Relaxed surfaces of Pt4PbP6 (C2/c)

Miller indices refer to the conventional cell with roughly a = 8.2 Å, b = 8.0 Å, c = 11.4 Å, beta = 90.7°. A slab's termination, or an adsorbate's site, needn't be the most stable one. Unless it was free, the lattice is the bulk crystal's, which may come from another functional.

A (001) slab (12 P, 2 Pb and 8 Pt atoms), relaxed in RPBE with the first 15 atoms held:
22
Lattice="5.8141 0 0 0.1507 5.8121 0 0 0 24.3364" pbc="T T F"
P 0.817 0.543 5.987
Pb 3.321 2.52 6.512
Pt 0.358 2.774 6.719
Pt 3.039 5.468 6.72
P 5.39 5.055 7.162
P 0.683 2.191 8.896
P 2.359 5.095 8.903
Pt 2.933 2.858 9.492
Pt 5.916 5.764 9.492
P 3.508 0.621 10.082
P 5.184 3.526 10.089
P 0.464 0.689 11.747
Pt 2.794 0.365 12.385
Pt 5.38 2.884 12.387
Pb 2.377 3.379 12.386
P 5.075 5.226 12.979
P 2.258 0.521 14.748
P 5.219 2.145 14.716
Pt 5.938 5.651 15.1
Pt 3.005 2.768 15.19
P 0.849 3.483 15.675
P 3.775 4.938 15.797

A (001) slab with C added as an adsorbate (1 C, 12 P, 2 Pb and 8 Pt atoms), relaxed in RPBE with the first 15 atoms held:
23
Lattice="5.8141 0 0 0.1507 5.8121 0 0 0 24.3364" pbc="T T F"
P 3.8 4.955 6.027
P 0.878 3.495 6.145
Pt 3.032 2.784 6.642
Pt 0.155 5.667 6.709
P 2.285 0.536 7.083
P 5.246 2.162 7.109
P 5.117 5.222 8.812
Pt 5.38 2.884 9.45
Pt 2.794 0.365 9.451
Pb 2.377 3.379 9.45
P 0.464 0.689 10.089
P 5.184 3.526 11.747
P 3.508 0.621 11.754
Pt 2.933 2.858 12.344
Pt 5.916 5.764 12.344
P 2.342 5.056 12.837
P 0.696 2.207 12.998
P 5.218 5.134 14.543
Pt 2.875 5.411 15.105
Pt 0.615 3.121 15.204
Pb 3.637 2.445 15.284
C 0.714 5.397 15.702
P 1.256 1.006 16.452

A (001) slab with C added as an adsorbate (1 C, 12 P, 2 Pb and 8 Pt atoms), relaxed in RPBE with the first 15 atoms held:
23
Lattice="5.8141 0 0 0.1507 5.8121 0 0 0 24.3364" pbc="T T F"
P 0.817 0.543 5.987
Pb 3.321 2.52 6.512
Pt 0.358 2.774 6.719
Pt 3.039 5.468 6.72
P 5.39 5.055 7.162
P 0.683 2.191 8.896
P 2.359 5.095 8.903
Pt 2.933 2.858 9.492
Pt 5.916 5.764 9.492
P 3.508 0.621 10.082
P 5.184 3.526 10.089
P 0.464 0.689 11.747
Pt 2.794 0.365 12.385
Pt 5.38 2.884 12.387
Pb 2.377 3.379 12.386
P 5.086 5.232 12.981
P 2.252 0.584 14.716
P 5.214 2.235 14.756
Pt 0.148 5.632 15.18
Pt 2.902 2.868 15.283
C 0.631 3.358 15.49
P 3.713 5.068 15.909
P 1.347 4.139 16.83

A (001) slab (12 P, 2 Pb and 8 Pt atoms), relaxed in RPBE with the first 15 atoms held:
22
Lattice="5.8141 0 0 0.1507 5.8121 0 0 0 24.3364" pbc="T T F"
P 3.8 4.955 6.027
P 0.878 3.495 6.145
Pt 3.032 2.784 6.642
Pt 0.155 5.667 6.709
P 2.285 0.536 7.083
P 5.246 2.162 7.109
P 5.117 5.222 8.812
Pt 5.38 2.884 9.45
Pt 2.794 0.365 9.451
Pb 2.377 3.379 9.45
P 0.464 0.689 10.089
P 5.184 3.526 11.747
P 3.508 0.621 11.754
Pt 2.933 2.858 12.344
Pt 5.916 5.764 12.344
P 0.703 2.184 12.887
P 2.355 5.082 12.894
P 5.394 5.037 14.658
Pt 0.386 2.759 15.078
Pt 3.036 5.434 15.089
Pb 3.354 2.484 15.323
P 0.83 0.53 15.823

A (001) slab with CH3 added as an adsorbate (1 C, 3 H, 12 P, 2 Pb and 8 Pt atoms), relaxed in RPBE with the first 15 atoms held:
26
Lattice="5.8141 0 0 0.1507 5.8121 0 0 0 24.3364" pbc="T T F"
P 0.817 0.543 5.987
Pb 3.321 2.52 6.512
Pt 0.358 2.774 6.719
Pt 3.039 5.468 6.72
P 5.39 5.055 7.162
P 0.683 2.191 8.896
P 2.359 5.095 8.903
Pt 2.933 2.858 9.492
Pt 5.916 5.764 9.492
P 3.508 0.621 10.082
P 5.184 3.526 10.089
P 0.464 0.689 11.747
Pt 2.794 0.365 12.385
Pt 5.38 2.884 12.387
Pb 2.377 3.379 12.386
P 5.071 5.219 12.973
P 5.194 2.129 14.673
P 2.248 0.534 14.754
Pt 5.927 5.657 15.121
Pt 2.991 2.773 15.205
P 0.817 3.45 15.746
P 3.765 4.946 15.801
C 0.556 3.147 17.566
H 0.806 2.107 17.811
H 5.329 3.359 17.838
H 1.224 3.818 18.123

A (001) slab with CH3 added as an adsorbate (1 C, 3 H, 12 P, 2 Pb and 8 Pt atoms), relaxed in RPBE with the first 15 atoms held:
26
Lattice="5.8141 0 0 0.1507 5.8121 0 0 0 24.3364" pbc="T T F"
P 3.8 4.955 6.027
P 0.878 3.495 6.145
Pt 3.032 2.784 6.642
Pt 0.155 5.667 6.709
P 2.285 0.536 7.083
P 5.246 2.162 7.109
P 5.117 5.222 8.812
Pt 5.38 2.884 9.45
Pt 2.794 0.365 9.451
Pb 2.377 3.379 9.45
P 0.464 0.689 10.089
P 5.184 3.526 11.747
P 3.508 0.621 11.754
Pt 2.933 2.858 12.344
Pt 5.916 5.764 12.344
P 0.701 2.186 12.879
P 2.353 5.074 12.872
P 5.342 5.022 14.622
Pt 0.273 2.772 15.097
Pt 3.049 5.511 15.084
Pb 3.256 2.589 15.38
P 0.777 0.533 15.756
C 0.442 0.236 17.573
H 5.228 0.531 17.826
H 0.739 4.988 17.818
H 1.142 0.839 18.166
